Relaxed crystal structures

Hf8ON2 (C2/m), relaxed in r2SCAN+rVV10:
{"group": "C2/m", "cell": {"a": 10.047, "b": 7.551, "c": 4.809, "beta": 91.17}, "sites": [["Hf", "4i", 0.1733, 0, 0.7332], ["Hf", "4i", 0.3872, 0, 0.2464], ["Hf", "8j", 0.1067, 0.214, 0.2397], ["O", "2a", 0, 0, 0], ["N", "4i", 0.387, 0, 0.7405]]}

KHf3O2N2 (R-3m), relaxed in r2SCAN+rVV10:
{"group": "R-3m", "cell": {"a": 3.202, "c": 34.089}, "sites": [["K", "3a", 0, 0, 0], ["Hf", "3b", 0, 0, 0.5], ["Hf", "6c", 0, 0, 0.2413], ["N", "6c", 0, 0, 0.1273], ["O", "6c", 0, 0, 0.3895]]}

KHf4N5 (R-3m), relaxed in r2SCAN+rVV10:
{"group": "R-3m", "cell": {"a": 3.228, "c": 42.605}, "sites": [["K", "3a", 0, 0, 0], ["Hf", "6c", 0, 0, 0.196], ["Hf", "6c", 0, 0, 0.406], ["N", "6c", 0, 0, 0.106], ["N", "6c", 0, 0, 0.2836], ["N", "3b", 0, 0, 0.5]]}

KHf4N5 (R-3m), relaxed in PBEsol:
{"group": "R-3m", "cell": {"a": 3.219, "c": 42.45}, "sites": [["K", "3a", 0, 0, 0], ["Hf", "6c", 0, 0, 0.1961], ["Hf", "6c", 0, 0, 0.4061], ["N", "6c", 0, 0, 0.106], ["N", "6c", 0, 0, 0.2838], ["N", "3b", 0, 0, 0.5]]}

CsHf4ON5 (R-3m), relaxed in r2SCAN+rVV10:
{"group": "R-3m", "cell": {"a": 6.473, "c": 29.727}, "sites": [["Cs", "6c", 0, 0, 0.3351], ["Hf", "6c", 0, 0, 0.2139], ["Hf", "18h", 0.4974, 0.5026, 0.2146], ["N", "3b", 0, 0, 0.5], ["N", "9d", 0.5, 0, 0.5], ["N", "18h", 0.4986, 0.5014, 0.088], ["O", "6c", 0, 0, 0.0897]]}

CsHf6O2N7 (C2/m), relaxed in r2SCAN+rVV10:
{"group": "C2/m", "cell": {"a": 5.6, "b": 9.71, "c": 9.927, "beta": 91.43}, "sites": [["Cs", "2a", 0, 0, 0], ["Hf", "4i", 0.67, 0, 0.3588], ["Hf", "8j", 0.1568, 0.1719, 0.356], ["O", "4i", 0.3223, 0, 0.2721], ["N", "8j", 0.8237, 0.1654, 0.2658], ["N", "2c", 0, 0, 0.5], ["N", "4h", 0, 0.3314, 0.5]]}

Cs3Hf12N16 (R32), relaxed in r2SCAN+rVV10:
{"group": "R32", "cell": {"a": 6.465, "c": 37.766}, "sites": [["Cs", "9d", 0.3618, 0, 0], ["Hf", "3b", 0, 0, 0.5], ["Hf", "9e", 0.4998, 0, 0.5], ["Hf", "6c", 0, 0, 0.2395], ["Hf", "18f", 0.5002, -0.0004, 0.2396], ["N", "6c", 0, 0, 0.133], ["N", "18f", 0.4997, -0.0009, 0.1331], ["N", "6c", 0, 0, 0.4018], ["N", "18f", 0.5019, -0.0005, 0.403]]}

Cs3Hf12N16 (P321), relaxed in r2SCAN+rVV10:
{"group": "P321", "cell": {"a": 6.464, "c": 12.603}, "sites": [["Cs", "3e", 0.3174, 0, 0], ["Hf", "1b", 0, 0, 0.5], ["Hf", "3f", 0.4998, 0, 0.5], ["Hf", "2d", "1/3", "2/3", 0.2806], ["Hf", "6g", 0.834, 0.6671, 0.2818], ["N", "2c", 0, 0, 0.2069], ["N", "6g", 0.5022, 0, 0.209], ["N", "2d", "1/3", "2/3", 0.6007], ["N", "6g", 0.1665, 0.3328, 0.3993]]}

Cs3Hf12N16 (P-6), relaxed in r2SCAN+rVV10:
{"group": "P-6", "cell": {"a": 6.423, "c": 12.734}, "sites": [["Cs", "3j", 0.3084, -0.0161, 0], ["Hf", "1b", 0, 0, 0.5], ["Hf", "3k", 0.4994, -0.0006, 0.5], ["Hf", "2h", "1/3", "2/3", 0.2782], ["Hf", "6l", 0.8339, 0.6671, 0.2785], ["N", "2g", 0, 0, 0.2038], ["N", "6l", 0.5021, -0.0003, 0.206], ["N", "2i", "2/3", "1/3", 0.3939], ["N", "6l", 0.1662, 0.3324, 0.3937]]}
